Relaxed surfaces of AcAsSe4Sr4 (I4/mmm)

Miller indices refer to the conventional cell with roughly a = 4.5 Å, c = 31.4 Å. A slab's termination, or an adsorbate's site, needn't be the most stable one. Unless it was free, the lattice is the bulk crystal's, which may come from another functional.

A (001) slab (1 Ac, 1 As, 4 Se and 4 Sr atoms), relaxed in r2SCAN+rVV10 with the first 2 atoms held:
10
Lattice="4.448 0 0 0 4.448 0 0 0 28.3938" pbc="T T F"
Se 0 0 14.126
Sr 2.224 2.224 14.148
Se 0 0 7.881
Sr 2.224 2.224 7.973
Sr 0 0 10.999
Se 2.224 2.224 11.029
Ac 0 0 17.322
As 2.224 2.224 17.301
Sr 2.224 2.224 20.401
Se 0 0 20.511

A (001) slab (1 Ac, 1 As, 4 Se and 4 Sr atoms), relaxed in r2SCAN+rVV10:
10
Lattice="4.448 0 0 0 4.448 0 0 0 28.3936" pbc="T T F"
Se 2.224 2.224 7.886
Sr 0 0 7.966
Se 0 0 11.019
Sr 2.224 2.224 11.02
Ac 0 0 14.197
As 2.224 2.224 14.197
Se 0 0 17.375
Sr 2.224 2.224 17.374
Sr 0 0 20.428
Se 2.224 2.224 20.508

A (110) slab (4 Ac, 4 As, 16 Se and 16 Sr atoms), relaxed in r2SCAN+rVV10:
40
Lattice="6.2904 0 0 -3.1452 15.6975 0 0 0 25.2356" pbc="T T F"
Ac 0 0 7.937
As 3.145 0 7.908
Se 0 3.17 7.878
Se 3.145 6.286 7.918
Se 0 9.411 7.918
Se 3.145 12.527 7.878
Sr 3.145 3.149 7.972
Sr 0 6.298 8.005
Sr 3.145 9.399 8.005
Sr 0 12.548 7.972
As 0 0 11.008
Ac 3.145 0 11.03
Sr 0 3.16 11.027
Sr 3.145 6.293 11.039
Sr 0 9.405 11.039
Sr 3.145 12.537 11.027
Se 3.145 3.181 11.068
Se 0 6.285 11.066
Se 3.145 9.413 11.066
Se 0 12.517 11.068
Ac 0 0 14.205
As 3.145 0 14.227
Se 0 3.181 14.168
Sr 3.145 3.16 14.209
Sr 0 6.293 14.197
Se 3.145 6.285 14.169
Se 0 9.413 14.169
Sr 3.145 9.405 14.197
Sr 0 12.537 14.209
Se 3.145 12.517 14.168
Sr 3.145 6.298 17.231
Sr 0 9.399 17.231
As 0 0 17.327
Ac 3.145 0 17.299
Sr 0 3.149 17.264
Se 0 6.286 17.318
Se 3.145 9.411 17.318
Sr 3.145 12.548 17.264
Se 3.145 3.17 17.358
Se 0 12.527 17.358

A (112) slab (4 Ac, 4 As, 16 Se and 16 Sr atoms), relaxed in r2SCAN+rVV10 with the first 16 atoms held:
40
Lattice="6.2904 0 0 0 16.0095 0 0 0 27.5259" pbc="T T F"
Se 0 7.991 11.597
Sr 3.145 7.982 11.596
Se 3.145 11.034 12.207
Sr 0 11.056 12.211
As 0 14.156 12.833
Ac 3.145 14.156 12.833
Sr 0 1.246 13.454
Se 3.145 1.268 13.458
Se 0 4.311 14.068
Sr 3.145 4.32 14.07
Sr 0 7.364 14.679
Se 3.145 7.373 14.681
Se 0 10.416 15.291
Sr 3.145 10.438 15.295
Ac 0 13.538 15.917
As 3.145 13.538 15.917
Se 0 5.723 7.885
Sr 3.145 5.825 8.004
Sr 0 8.663 8.62
Se 3.145 8.727 8.554
Se 0 11.714 9.122
Sr 3.145 11.729 9.204
Ac 0 14.767 9.806
As 3.145 14.775 9.76
Se 0 1.822 10.39
Sr 3.145 1.766 10.457
Sr 0 4.889 10.853
Se 3.145 4.887 10.905
Se 0 0.688 16.637
Sr 3.145 0.678 16.676
Sr 0 3.796 17.037
Se 3.145 3.748 17.115
Sr 3.145 6.76 17.671
Se 0 6.757 17.754
Sr 0 9.791 18.305
Se 3.145 9.755 18.378
Ac 3.145 12.853 18.932
As 0 12.809 18.965
Sr 0 15.734 19.565
Se 3.145 15.845 19.676
